Relaxed structures from a DFT study of an adlayer of CH3 on Si/Ti-terminated C54-TiSi2(131) (axes a < b < c)

They can include metastable forms and reference structures, such as a clean host or a free molecule. Learned potentials proposed many of the starting structures, and made any amorphous part.

A slab (C9H27Si48Ti24), relaxed in rev-vdW-DF2 with the first 36 atoms held:
108
Lattice="11.2998 0 0 -0.3276 9.7828 0 0 0 25" pbc="T T F"
Ti 2.534 0.134 6.02
Si -0.004 1.211 6
Si 8.731 2.317 6.04
Ti 6.192 3.394 6.02
Si 3.653 4.472 6
Si 1.088 5.578 6.04
Ti 9.849 6.655 6.02
Si 7.311 7.733 6
Si 4.746 8.839 6.04
Si 6.667 0.95 6.575
Si 4.103 2.057 6.615
Ti 1.564 3.134 6.596
Si 10.325 4.211 6.575
Si 7.76 5.317 6.615
Ti 5.221 6.395 6.596
Si 2.682 7.472 6.575
Si 0.117 8.578 6.615
Ti 8.879 9.656 6.596
Si 4.083 0.167 8.302
Si 1.518 1.274 8.342
Ti 10.279 2.351 8.322
Si 7.74 3.428 8.302
Si 5.175 4.535 8.342
Ti 2.636 5.612 8.322
Si 0.098 6.689 8.302
Si 8.832 7.796 8.342
Ti 6.294 8.873 8.322
Si 8.189 1.013 8.918
Ti 5.651 2.09 8.898
Si 3.112 3.168 8.878
Si 0.547 4.274 8.918
Ti 9.308 5.351 8.898
Si 6.769 6.428 8.878
Si 4.204 7.535 8.918
Ti 1.666 8.612 8.898
Si 10.427 9.69 8.878
Ti 3.054 1.304 10.65
Si 0.511 2.424 10.636
Ti 6.692 4.565 10.614
Si 4.195 5.647 10.605
Si 1.599 6.765 10.646
Ti 10.37 7.832 10.616
Si 7.817 8.899 10.588
Si 5.578 0.25 10.682
Si 9.252 3.497 10.671
Si 7.183 2.143 11.182
Si 10.821 5.401 11.155
Si 8.245 6.505 11.242
Si 3.19 8.656 11.179
Si 0.619 9.78 11.205
Ti 9.714 1.036 11.291
Si 4.603 3.235 11.295
Ti 2.086 4.359 11.379
Ti 5.728 7.584 11.39
Ti 7.178 0.262 12.81
Si 8.187 4.569 12.784
Ti 3.196 6.814 12.84
Si 4.658 1.278 12.921
Si 1.935 2.36 12.889
Si 5.664 5.628 12.947
Si 0.573 7.937 12.861
Si 9.394 8.882 12.854
Ti 10.758 3.706 13.005
Si 8.697 2.161 13.442
Si 3.671 4.248 13.505
Si 1.074 5.667 13.487
Ti 9.85 6.388 13.503
Si 7.433 7.59 13.483
Ti 2.556 0.018 13.592
Si 11.215 1.089 13.597
Ti 6.208 3.263 13.605
Si 4.728 8.681 13.729
H 7.009 0.603 14.872
C 8.035 1.062 14.968
C 10.245 4.754 15.125
H 2.898 6.742 15.053
H 10.855 3.813 15.188
C 1.862 6.318 15.152
H 8.712 0.268 15.299
C 8.003 7.123 15.283
C 3.454 3.778 15.362
H 9.088 6.896 15.434
C 11.15 1.02 15.534
H 1.236 7.147 15.517
H 3.977 2.841 15.582
H 2.385 3.599 15.559
H 9.285 4.51 15.603
H 5.513 7.196 15.635
C 5.053 8.192 15.594
C 2.966 0.353 15.669
C 6.519 3.733 15.702
H 7.462 6.274 15.719
H 7.895 1.769 15.795
H 10.786 5.442 15.801
H 0.095 0.016 15.913
H 10.186 1.332 15.945
H 0.604 1.721 15.914
H 1.942 5.559 15.937
H 7.855 8.017 15.908
H 3.992 0.472 16.038
H 2.402 1.224 16.025
H 7.564 3.821 16.039
H 3.831 4.56 16.035
H 5.986 4.626 16.065
H 4.104 8.14 16.139
H 5.707 8.896 16.133
H 6.074 2.865 16.234
H 2.204 9.238 16.161

A slab (C10H30Si48Ti24), relaxed in rev-vdW-DF2 with the first 36 atoms held:
112
Lattice="11.2998 0 0 -0.3276 9.7828 0 0 0 25" pbc="T T F"
Ti 2.534 0.134 6.02
Si -0.004 1.211 6
Si 8.731 2.317 6.04
Ti 6.192 3.394 6.02
Si 3.653 4.472 6
Si 1.088 5.578 6.04
Ti 9.849 6.655 6.02
Si 7.311 7.733 6
Si 4.746 8.839 6.04
Si 6.667 0.95 6.575
Si 4.103 2.057 6.615
Ti 1.564 3.134 6.596
Si 10.325 4.211 6.575
Si 7.76 5.317 6.615
Ti 5.221 6.395 6.596
Si 2.682 7.472 6.575
Si 0.117 8.578 6.615
Ti 8.879 9.656 6.596
Si 4.083 0.167 8.302
Si 1.518 1.274 8.342
Ti 10.279 2.351 8.322
Si 7.74 3.428 8.302
Si 5.175 4.535 8.342
Ti 2.636 5.612 8.322
Si 0.098 6.689 8.302
Si 8.832 7.796 8.342
Ti 6.294 8.873 8.322
Si 8.189 1.013 8.918
Ti 5.651 2.09 8.898
Si 3.112 3.168 8.878
Si 0.547 4.274 8.918
Ti 9.308 5.351 8.898
Si 6.769 6.428 8.878
Si 4.204 7.535 8.918
Ti 1.666 8.612 8.898
Si 10.427 9.69 8.878
Ti 3.046 1.31 10.643
Si 0.5 2.43 10.636
Ti 6.689 4.559 10.593
Si 4.188 5.657 10.608
Si 1.606 6.77 10.645
Si 7.801 8.899 10.585
Si 5.569 0.244 10.664
Si 9.261 3.488 10.673
Ti 10.329 7.869 10.727
Si 10.843 5.404 11.123
Si 0.948 0.017 11.225
Si 7.169 2.156 11.193
Si 8.217 6.5 11.198
Si 3.19 8.66 11.174
Si 4.606 3.238 11.252
Ti 9.717 1.006 11.387
Ti 2.099 4.36 11.366
Ti 5.708 7.593 11.415
Si 0.693 7.861 12.743
Ti 7.196 0.246 12.78
Si 8.149 4.626 12.786
Si 4.619 1.312 12.89
Si 1.963 2.38 12.873
Si 5.632 5.576 12.909
Ti 3.22 6.84 12.877
Ti 10.765 3.767 13.017
Si 9.323 8.87 13.141
Si 8.651 2.278 13.34
Ti 9.875 6.386 13.421
Si 1.139 5.636 13.54
Si 7.282 7.54 13.52
Ti 2.499 -0.001 13.573
Ti 6.214 3.214 13.622
Si 3.661 4.194 13.565
Si -0.021 1.223 13.664
Si 4.691 8.822 13.765
H 7.627 0.288 14.757
C 7.749 1.409 14.845
C 9.908 8.366 14.983
C 10.192 4.864 15.119
H 2.939 6.783 15.078
H 6.788 1.804 15.222
H 10.801 3.933 15.17
C 1.906 6.338 15.181
H 10.919 8.7 15.222
H 9.846 7.301 15.315
C 3.299 3.717 15.404
C 7.197 7.018 15.378
H 2.213 3.605 15.545
H 1.273 7.166 15.522
C 11.011 1.58 15.568
H 3.761 2.742 15.6
H 9.226 4.608 15.587
H 7.809 6.128 15.569
H 6.163 6.743 15.621
H 9.188 8.864 15.649
H 8.423 1.493 15.71
C 6.288 3.856 15.738
C 5.001 9.098 15.677
C 1.913 9.671 15.693
H 10.182 2.258 15.786
H 10.739 5.518 15.82
H 4.851 0.268 15.943
H 0.635 2.047 15.938
H 2.671 0.856 16.026
H 5.8 4.8 16.003
H 1.997 5.599 15.982
H 2.588 8.88 16.048
H 6.049 9.152 15.979
H 7.342 3.927 16.065
H 3.694 4.44 16.128
H 7.511 7.808 16.07
H 10.854 0.668 16.154
H 0.975 9.547 16.244
H 4.523 8.306 16.274
H 5.827 3.074 16.372

A slab (C10H30Si48Ti24), relaxed in rev-vdW-DF2 with the first 36 atoms held:
112
Lattice="11.2998 0 0 -0.3276 9.7828 0 0 0 25" pbc="T T F"
Ti 2.534 0.134 6.02
Si -0.004 1.211 6
Si 8.731 2.317 6.04
Ti 6.192 3.394 6.02
Si 3.653 4.472 6
Si 1.088 5.578 6.04
Ti 9.849 6.655 6.02
Si 7.311 7.733 6
Si 4.746 8.839 6.04
Si 6.667 0.95 6.575
Si 4.103 2.057 6.615
Ti 1.564 3.134 6.596
Si 10.325 4.211 6.575
Si 7.76 5.317 6.615
Ti 5.221 6.395 6.596
Si 2.682 7.472 6.575
Si 0.117 8.578 6.615
Ti 8.879 9.656 6.596
Si 4.083 0.167 8.302
Si 1.518 1.274 8.342
Ti 10.279 2.351 8.322
Si 7.74 3.428 8.302
Si 5.175 4.535 8.342
Ti 2.636 5.612 8.322
Si 0.098 6.689 8.302
Si 8.832 7.796 8.342
Ti 6.294 8.873 8.322
Si 8.189 1.013 8.918
Ti 5.651 2.09 8.898
Si 3.112 3.168 8.878
Si 0.547 4.274 8.918
Ti 9.308 5.351 8.898
Si 6.769 6.428 8.878
Si 4.204 7.535 8.918
Ti 1.666 8.612 8.898
Si 10.427 9.69 8.878
Ti 3.047 1.31 10.643
Si 0.501 2.43 10.636
Ti 6.689 4.558 10.592
Si 4.189 5.656 10.608
Si 1.607 6.77 10.644
Si 7.802 8.898 10.585
Si 5.57 0.244 10.664
Si 9.262 3.487 10.673
Ti 10.331 7.868 10.727
Si 10.845 5.403 11.123
Si 0.95 0.016 11.224
Si 7.171 2.155 11.194
Si 8.218 6.499 11.198
Si 3.192 8.66 11.174
Si 4.607 3.237 11.253
Ti 9.719 1.005 11.387
Ti 2.1 4.359 11.366
Ti 5.709 7.592 11.416
Si 0.694 7.861 12.743
Ti 7.198 0.245 12.781
Si 8.15 4.624 12.785
Si 4.62 1.31 12.89
Si 1.967 2.38 12.874
Si 5.634 5.573 12.908
Ti 3.222 6.839 12.877
Ti 10.767 3.766 13.018
Si 9.326 8.869 13.14
Si 8.654 2.277 13.341
Ti 9.876 6.385 13.421
Si 1.141 5.635 13.539
Si 7.286 7.538 13.518
Ti 6.216 3.211 13.624
Si 3.662 4.194 13.565
Ti 2.174 9.781 13.575
Si -0.018 1.223 13.664
Si 4.693 8.818 13.766
H 7.638 0.283 14.756
C 7.757 1.403 14.845
C 9.911 8.367 14.982
C 10.195 4.862 15.119
H 2.94 6.787 15.074
H 6.798 1.797 15.228
H 10.808 3.933 15.172
C 1.909 6.339 15.179
H 10.922 8.702 15.219
H 9.852 7.302 15.314
C 3.306 3.718 15.406
C 7.207 7.008 15.373
H 1.274 7.166 15.522
C 11.02 1.58 15.569
H 3.768 2.743 15.601
H 2.22 3.607 15.55
H 9.23 4.604 15.588
H 7.818 6.116 15.558
H 6.173 6.732 15.617
H 9.192 8.864 15.65
H 8.437 1.487 15.707
C 6.296 3.849 15.741
C 5.011 9.088 15.677
C 1.93 9.674 15.7
H 10.194 2.261 15.791
H 10.741 5.519 15.819
H 4.864 0.258 15.948
H 0.648 2.04 15.938
H 5.811 4.793 16.009
H 2.003 5.601 15.98
H 6.06 9.139 15.974
H 2.683 0.854 16.05
H 7.35 3.916 16.068
H 3.703 4.442 16.128
H 7.523 7.795 16.069
H 2.6 8.879 16.055
H 10.86 0.667 16.153
H 0.985 9.543 16.238
H 4.534 8.295 16.273
H 5.833 3.066 16.372

A slab (C10H30Si48Ti24), relaxed in rev-vdW-DF2 with the first 36 atoms held:
112
Lattice="11.2998 0 0 -0.3276 9.7828 0 0 0 25" pbc="T T F"
Ti 2.534 0.134 6.02
Si -0.004 1.211 6
Si 8.731 2.317 6.04
Ti 6.192 3.394 6.02
Si 3.653 4.472 6
Si 1.088 5.578 6.04
Ti 9.849 6.655 6.02
Si 7.311 7.733 6
Si 4.746 8.839 6.04
Si 6.667 0.95 6.575
Si 4.103 2.057 6.615
Ti 1.564 3.134 6.596
Si 10.325 4.211 6.575
Si 7.76 5.317 6.615
Ti 5.221 6.395 6.596
Si 2.682 7.472 6.575
Si 0.117 8.578 6.615
Ti 8.879 9.656 6.596
Si 4.083 0.167 8.302
Si 1.518 1.274 8.342
Ti 10.279 2.351 8.322
Si 7.74 3.428 8.302
Si 5.175 4.535 8.342
Ti 2.636 5.612 8.322
Si 0.098 6.689 8.302
Si 8.832 7.796 8.342
Ti 6.294 8.873 8.322
Si 8.189 1.013 8.918
Ti 5.651 2.09 8.898
Si 3.112 3.168 8.878
Si 0.547 4.274 8.918
Ti 9.308 5.351 8.898
Si 6.769 6.428 8.878
Si 4.204 7.535 8.918
Ti 1.666 8.612 8.898
Si 10.427 9.69 8.878
Ti 3.049 1.334 10.63
Si 0.51 2.423 10.645
Ti 6.696 4.552 10.577
Si 4.179 5.632 10.561
Si 7.82 8.91 10.592
Si 5.58 0.258 10.661
Si 9.275 3.48 10.681
Si 1.59 6.781 10.668
Ti 10.347 7.871 10.775
Si 10.87 5.382 11.148
Si 7.179 2.152 11.2
Si 4.609 3.25 11.227
Si 8.23 6.489 11.181
Si 3.198 8.708 11.183
Si 0.971 0.012 11.256
Ti 2.084 4.36 11.339
Ti 5.722 7.569 11.302
Ti 9.728 1.004 11.424
Si 8.151 4.602 12.745
Ti 7.167 0.265 12.802
Si 5.673 5.594 12.832
Ti 3.247 6.801 12.753
Si 0.756 7.823 12.839
Si 4.584 1.423 12.918
Si 2.006 2.413 12.87
Ti 10.725 3.761 13.086
Si 9.285 8.861 13.17
Si 4.698 8.834 13.32
Si 8.625 2.204 13.434
Ti 9.866 6.373 13.386
Ti 2.564 0.029 13.634
Si 0.054 1.176 13.627
Ti 6.192 3.286 13.619
Si 3.608 4.333 13.551
Si 7.224 7.542 13.551
Si 1.151 5.645 13.821
H 3.81 6.824 14.749
H 7.024 0.469 14.822
C 3.837 7.952 14.825
C 7.877 1.206 14.97
C 9.885 8.364 15.009
C 9.818 4.897 15.088
H 10.014 3.804 15.173
H 2.832 8.267 15.154
H 8.751 4.962 15.35
H 9.941 7.278 15.271
H 10.863 8.773 15.28
C 3.401 3.849 15.401
H 8.656 0.634 15.483
C 11.121 1.619 15.519
C 6.953 7.303 15.456
H 3.928 2.913 15.604
H 2.337 3.673 15.607
H 6.037 6.73 15.639
H 7.457 1.914 15.691
H 0.451 2.494 15.744
C 6.386 3.858 15.716
C 1.349 5.997 15.733
H 4.481 8.129 15.699
H 9.129 8.731 15.719
C 2.683 0.555 15.762
H 10.099 1.859 15.823
H 10.395 5.352 15.903
H 7.769 6.727 15.911
H 5.873 4.772 16.041
H 2.376 6.205 16.047
H 0.745 6.888 15.967
H 6.877 8.267 15.983
H 3.741 0.491 16.079
H 2.308 1.526 16.091
H 7.416 3.917 16.101
H 3.774 4.621 16.085
H 0.186 0.806 16.16
H 5.894 3.02 16.253
H 1.81 9.566 16.347
H 0.981 5.169 16.353

A slab (C10H30Si48Ti24), relaxed in rev-vdW-DF2 with the first 36 atoms held:
112
Lattice="11.2998 0 0 -0.3276 9.7828 0 0 0 25" pbc="T T F"
Ti 2.534 0.134 6.02
Si -0.004 1.211 6
Si 8.731 2.317 6.04
Ti 6.192 3.394 6.02
Si 3.653 4.472 6
Si 1.088 5.578 6.04
Ti 9.849 6.655 6.02
Si 7.311 7.733 6
Si 4.746 8.839 6.04
Si 6.667 0.95 6.575
Si 4.103 2.057 6.615
Ti 1.564 3.134 6.596
Si 10.325 4.211 6.575
Si 7.76 5.317 6.615
Ti 5.221 6.395 6.596
Si 2.682 7.472 6.575
Si 0.117 8.578 6.615
Ti 8.879 9.656 6.596
Si 4.083 0.167 8.302
Si 1.518 1.274 8.342
Ti 10.279 2.351 8.322
Si 7.74 3.428 8.302
Si 5.175 4.535 8.342
Ti 2.636 5.612 8.322
Si 0.098 6.689 8.302
Si 8.832 7.796 8.342
Ti 6.294 8.873 8.322
Si 8.189 1.013 8.918
Ti 5.651 2.09 8.898
Si 3.112 3.168 8.878
Si 0.547 4.274 8.918
Ti 9.308 5.351 8.898
Si 6.769 6.428 8.878
Si 4.204 7.535 8.918
Ti 1.666 8.612 8.898
Si 10.427 9.69 8.878
Ti 3.053 1.305 10.642
Si 0.495 2.438 10.646
Ti 6.69 4.552 10.592
Si 4.181 5.639 10.587
Si 1.591 6.772 10.639
Si 7.808 8.907 10.597
Si 5.582 0.251 10.69
Si 9.261 3.486 10.677
Ti 10.339 7.878 10.711
Si 10.82 5.415 11.142
Si 0.952 0.025 11.189
Si 7.186 2.141 11.189
Si 3.198 8.652 11.159
Si 4.607 3.23 11.259
Si 8.211 6.501 11.264
Ti 9.725 1.01 11.374
Ti 2.081 4.37 11.356
Ti 5.71 7.575 11.38
Si 0.698 7.878 12.725
Ti 7.179 0.277 12.829
Si 8.173 4.534 12.763
Ti 3.2 6.815 12.843
Si 4.643 1.299 12.912
Si 1.984 2.388 12.858
Si 5.599 5.566 12.86
Ti 10.751 3.754 13.017
Si 9.384 8.902 13.139
Si 8.686 2.187 13.446
Si 7.338 7.614 13.419
Si 3.616 4.21 13.535
Si 1.084 5.662 13.539
Ti 9.815 6.37 13.482
Ti 2.542 0.029 13.567
Ti 6.183 3.252 13.604
Si 0.016 1.238 13.676
Si 4.737 8.702 13.733
H 7.08 0.538 14.88
C 7.992 1.195 15.006
C 10.063 8.377 14.965
H 10.934 3.868 15.129
H 2.897 6.778 15.084
C 7.605 6.802 15.137
C 10.24 4.745 15.152
H 8.504 6.155 15.233
C 1.855 6.374 15.184
H -0.259 8.822 15.157
H 10.214 7.304 15.25
C 3.314 3.796 15.393
H 6.794 6.105 15.358
H 8.753 0.555 15.46
H 1.242 7.224 15.511
C 11.139 1.53 15.607
H 3.799 2.845 15.633
H 2.232 3.662 15.551
H 9.323 4.371 15.635
C 4.962 8.271 15.626
C 2.77 0.4 15.669
C 6.329 3.755 15.716
H 5.251 7.22 15.735
H 9.348 8.733 15.723
H 7.67 1.92 15.759
H 10.168 1.938 15.903
H 0.6 2.276 15.874
H 10.753 5.396 15.882
H 7.678 7.559 15.932
H 3.81 0.545 15.994
H 1.914 5.646 16
H 2.201 1.237 16.08
H 7.364 3.891 16.073
H 3.69 4.567 16.076
H 5.747 4.604 16.101
H 5.72 8.887 16.137
H 0.047 0.639 16.212
H 5.918 2.852 16.215
H 4.012 8.402 16.152
H 2.069 9.258 16.16

A slab (C11H33Si48Ti24), relaxed in rev-vdW-DF2 with the first 36 atoms held:
116
Lattice="11.2998 0 0 -0.3276 9.7828 0 0 0 25" pbc="T T F"
Ti 2.534 0.134 6.02
Si -0.004 1.211 6
Si 8.731 2.317 6.04
Ti 6.192 3.394 6.02
Si 3.653 4.472 6
Si 1.088 5.578 6.04
Ti 9.849 6.655 6.02
Si 7.311 7.733 6
Si 4.746 8.839 6.04
Si 6.667 0.95 6.575
Si 4.103 2.057 6.615
Ti 1.564 3.134 6.596
Si 10.325 4.211 6.575
Si 7.76 5.317 6.615
Ti 5.221 6.395 6.596
Si 2.682 7.472 6.575
Si 0.117 8.578 6.615
Ti 8.879 9.656 6.596
Si 4.083 0.167 8.302
Si 1.518 1.274 8.342
Ti 10.279 2.351 8.322
Si 7.74 3.428 8.302
Si 5.175 4.535 8.342
Ti 2.636 5.612 8.322
Si 0.098 6.689 8.302
Si 8.832 7.796 8.342
Ti 6.294 8.873 8.322
Si 8.189 1.013 8.918
Ti 5.651 2.09 8.898
Si 3.112 3.168 8.878
Si 0.547 4.274 8.918
Ti 9.308 5.351 8.898
Si 6.769 6.428 8.878
Si 4.204 7.535 8.918
Ti 1.666 8.612 8.898
Si 10.427 9.69 8.878
Ti 3.057 1.321 10.643
Si 0.519 2.414 10.633
Si 9.282 3.484 10.649
Ti 6.694 4.565 10.565
Si 4.16 5.634 10.562
Si 7.808 8.931 10.592
Si 5.585 0.247 10.711
Si 1.606 6.782 10.659
Ti 10.336 7.875 10.762
Si 10.859 5.41 11.132
Si 7.184 2.171 11.189
Si 4.602 3.262 11.23
Si 8.21 6.521 11.2
Ti 5.728 7.555 11.242
Si 0.982 0.001 11.283
Si 3.273 8.71 11.263
Ti 9.75 1.008 11.388
Ti 2.079 4.34 11.361
Ti 7.16 0.297 12.836
Si 8.14 4.638 12.751
Si 5.645 5.569 12.802
Ti 3.195 6.787 12.791
Si 0.725 7.777 12.784
Si 4.596 1.37 12.887
Si 1.984 2.378 12.885
Ti 10.78 3.738 12.982
Si 9.244 8.877 13.123
Si 8.675 2.299 13.293
Ti 9.846 6.406 13.385
Si 7.118 7.636 13.547
Ti 6.225 3.264 13.613
Si 3.62 4.271 13.574
Ti 2.227 9.726 13.621
Si 0.049 1.199 13.689
Si 1.133 5.597 13.742
H 4.458 7.04 14.301
H 2.777 7.853 14.507
Si 4.884 9.52 14.508
C 3.891 7.914 14.741
H 7.524 0.453 14.803
C 7.844 1.541 14.852
C 9.915 4.797 15.001
C 9.847 8.374 14.956
H 10.628 3.954 15.134
H 10.872 8.668 15.197
H 7.003 2.095 15.31
H 9.72 7.322 15.303
C 3.287 3.711 15.398
H 8.935 4.448 15.352
C 7.035 7.223 15.438
H 2.207 3.559 15.531
H 8.601 1.517 15.65
C 11.042 1.625 15.571
H 3.779 2.746 15.563
C 1.367 5.976 15.646
H 9.15 8.916 15.612
C 6.235 4.028 15.699
H 7.697 6.395 15.722
H 6.023 6.917 15.732
H 10.232 2.332 15.757
H 10.292 5.509 15.754
H 3.868 7.699 15.821
C 1.869 9.71 15.798
H 5.683 4.958 15.872
H 2.414 6.11 15.933
H 0.84 6.918 15.862
H 0.669 2.064 15.964
H 7.3 8.104 16.04
H 2.501 0.943 16.115
H 7.264 4.194 16.061
H 10.834 0.729 16.169
H 3.643 4.425 16.15
H 0.849 9.577 16.175
C 5.378 0.343 16.324
H 0.951 5.188 16.288
H 5.797 3.281 16.387
H 2.477 9.007 16.382
H 5.149 1.408 16.453
H 6.396 0.178 16.707
H 4.356 9.57 16.966

A slab (C11H33Si48Ti24), relaxed in rev-vdW-DF2 with the first 36 atoms held:
116
Lattice="11.2998 0 0 -0.3276 9.7828 0 0 0 25" pbc="T T F"
Ti 2.534 0.134 6.02
Si -0.004 1.211 6
Si 8.731 2.317 6.04
Ti 6.192 3.394 6.02
Si 3.653 4.472 6
Si 1.088 5.578 6.04
Ti 9.849 6.655 6.02
Si 7.311 7.733 6
Si 4.746 8.839 6.04
Si 6.667 0.95 6.575
Si 4.103 2.057 6.615
Ti 1.564 3.134 6.596
Si 10.325 4.211 6.575
Si 7.76 5.317 6.615
Ti 5.221 6.395 6.596
Si 2.682 7.472 6.575
Si 0.117 8.578 6.615
Ti 8.879 9.656 6.596
Si 4.083 0.167 8.302
Si 1.518 1.274 8.342
Ti 10.279 2.351 8.322
Si 7.74 3.428 8.302
Si 5.175 4.535 8.342
Ti 2.636 5.612 8.322
Si 0.098 6.689 8.302
Si 8.832 7.796 8.342
Ti 6.294 8.873 8.322
Si 8.189 1.013 8.918
Ti 5.651 2.09 8.898
Si 3.112 3.168 8.878
Si 0.547 4.274 8.918
Ti 9.308 5.351 8.898
Si 6.769 6.428 8.878
Si 4.204 7.535 8.918
Ti 1.666 8.612 8.898
Si 10.427 9.69 8.878
Ti 3.075 1.308 10.595
Ti 6.696 4.561 10.574
Si 4.161 5.646 10.559
Si 7.807 8.931 10.605
Si 5.589 0.25 10.713
Si 0.507 2.419 10.661
Si 9.271 3.481 10.662
Si 1.6 6.785 10.659
Ti 10.334 7.872 10.761
Si 10.868 5.385 11.147
Si 7.186 2.146 11.182
Si 4.591 3.276 11.242
Si 8.214 6.513 11.2
Ti 5.729 7.568 11.236
Si 3.278 8.71 11.249
Si 0.665 9.773 11.236
Ti 2.081 4.352 11.328
Ti 9.739 1.013 11.411
Si 8.149 4.597 12.725
Si 4.611 1.357 12.849
Si 2.132 2.363 12.789
Si 5.675 5.615 12.809
Ti 3.184 6.812 12.79
Si 0.717 7.766 12.782
Ti 7.147 0.29 12.874
Ti 10.737 3.732 13.089
Si 9.225 8.836 13.138
Si 8.641 2.23 13.4
Ti 9.846 6.373 13.387
Si 0.121 1.233 13.518
Si 3.615 4.355 13.513
Ti 6.186 3.302 13.59
Si 7.095 7.618 13.597
Ti 2.21 9.745 13.596
Si 1.129 5.587 13.777
H 4.396 7.105 14.335
H 2.715 7.908 14.493
Si 4.853 9.576 14.534
C 3.823 7.986 14.754
H 7.53 0.395 14.922
C 8.216 1.288 15.029
H 0.142 3.427 14.985
C 9.862 8.377 14.968
C 0.048 2.313 15.14
C 9.722 4.955 15.08
H 8.762 5.514 15.129
H 10.079 7.317 15.244
H 10.785 8.904 15.226
C 3.468 3.78 15.345
H 9.391 3.93 15.287
H 9.133 0.87 15.46
H 4.001 2.835 15.491
C 6.9 7.311 15.512
H 0.994 2.094 15.648
H 2.41 3.589 15.565
C 6.466 3.9 15.659
C 1.391 5.942 15.678
H 5.904 6.906 15.738
H 9.063 8.657 15.667
H 7.726 1.928 15.768
H 10.526 2.165 15.849
H 3.775 7.777 15.834
C 1.706 9.748 15.755
H 10.351 5.274 15.924
H 7.615 6.594 15.932
H 0.831 6.857 15.925
H 7.503 4.047 15.989
H 5.908 4.795 15.964
H 2.436 6.106 15.96
H 1.02 0.159 16.128
H 2.636 0.85 16.051
H 3.854 4.519 16.058
H 7.01 8.252 16.07
H 6.057 3.06 16.252
H 1.01 5.123 16.306
H 2.087 8.901 16.347
C 5.266 0.414 16.352
H 4.931 1.449 16.486
H 6.289 0.351 16.75
H 4.291 9.568 16.979

A slab (C11H33Si48Ti24), relaxed in rev-vdW-DF2 with the first 36 atoms held:
116
Lattice="11.2998 0 0 -0.3276 9.7828 0 0 0 25" pbc="T T F"
Ti 2.534 0.134 6.02
Si -0.004 1.211 6
Si 8.731 2.317 6.04
Ti 6.192 3.394 6.02
Si 3.653 4.472 6
Si 1.088 5.578 6.04
Ti 9.849 6.655 6.02
Si 7.311 7.733 6
Si 4.746 8.839 6.04
Si 6.667 0.95 6.575
Si 4.103 2.057 6.615
Ti 1.564 3.134 6.596
Si 10.325 4.211 6.575
Si 7.76 5.317 6.615
Ti 5.221 6.395 6.596
Si 2.682 7.472 6.575
Si 0.117 8.578 6.615
Ti 8.879 9.656 6.596
Si 4.083 0.167 8.302
Si 1.518 1.274 8.342
Ti 10.279 2.351 8.322
Si 7.74 3.428 8.302
Si 5.175 4.535 8.342
Ti 2.636 5.612 8.322
Si 0.098 6.689 8.302
Si 8.832 7.796 8.342
Ti 6.294 8.873 8.322
Si 8.189 1.013 8.918
Ti 5.651 2.09 8.898
Si 3.112 3.168 8.878
Si 0.547 4.274 8.918
Ti 9.308 5.351 8.898
Si 6.769 6.428 8.878
Si 4.204 7.535 8.918
Ti 1.666 8.612 8.898
Si 10.427 9.69 8.878
Ti 3.057 1.321 10.643
Si 0.519 2.414 10.633
Si 9.282 3.484 10.649
Ti 6.694 4.564 10.565
Si 4.16 5.633 10.562
Si 7.808 8.93 10.592
Si 5.585 0.247 10.711
Si 1.606 6.782 10.659
Ti 10.336 7.875 10.762
Si 10.86 5.41 11.132
Si 7.184 2.171 11.189
Si 4.602 3.262 11.231
Si 8.21 6.52 11.2
Ti 5.728 7.554 11.242
Si 0.982 0.001 11.282
Si 3.273 8.71 11.263
Ti 9.75 1.008 11.388
Ti 2.079 4.34 11.362
Ti 7.16 0.296 12.836
Si 8.14 4.638 12.752
Si 5.646 5.569 12.803
Ti 3.196 6.787 12.791
Si 0.725 7.778 12.784
Si 4.597 1.369 12.887
Si 1.984 2.378 12.885
Ti 10.78 3.738 12.982
Si 9.244 8.877 13.122
Si 8.676 2.298 13.294
Ti 9.846 6.406 13.385
Si 7.119 7.635 13.547
Ti 6.225 3.263 13.614
Si 3.621 4.27 13.574
Ti 2.227 9.726 13.621
Si 0.05 1.199 13.689
Si 1.134 5.598 13.74
H 4.458 7.039 14.301
H 2.778 7.851 14.508
Si 4.884 9.519 14.507
C 3.892 7.913 14.741
H 7.521 0.451 14.803
C 7.848 1.538 14.853
C 9.917 4.797 15.001
C 9.847 8.375 14.956
H 10.632 3.958 15.136
H 10.871 8.668 15.197
H 7.011 2.095 15.315
H 9.717 7.323 15.303
C 3.288 3.71 15.398
H 8.938 4.446 15.353
C 7.034 7.222 15.438
H 2.207 3.56 15.531
H 8.607 1.508 15.649
C 11.044 1.626 15.571
H 3.777 2.745 15.563
C 1.368 5.977 15.644
H 9.15 8.918 15.612
C 6.234 4.028 15.699
H 7.696 6.393 15.722
H 6.022 6.916 15.732
H 10.237 2.336 15.758
H 10.291 5.513 15.751
H 3.87 7.698 15.821
C 1.869 9.707 15.799
H 5.682 4.958 15.872
H 2.416 6.109 15.931
H 0.844 6.921 15.859
H 0.673 2.063 15.963
H 7.3 8.102 16.04
H 2.507 0.936 16.122
H 7.263 4.196 16.061
H 3.645 4.424 16.15
H 10.834 0.731 16.169
H 0.848 9.579 16.172
C 5.379 0.339 16.324
H 0.951 5.191 16.288
H 5.797 3.282 16.387
H 2.471 8.997 16.382
H 5.173 1.409 16.452
H 6.392 0.151 16.71
H 4.342 9.581 16.962
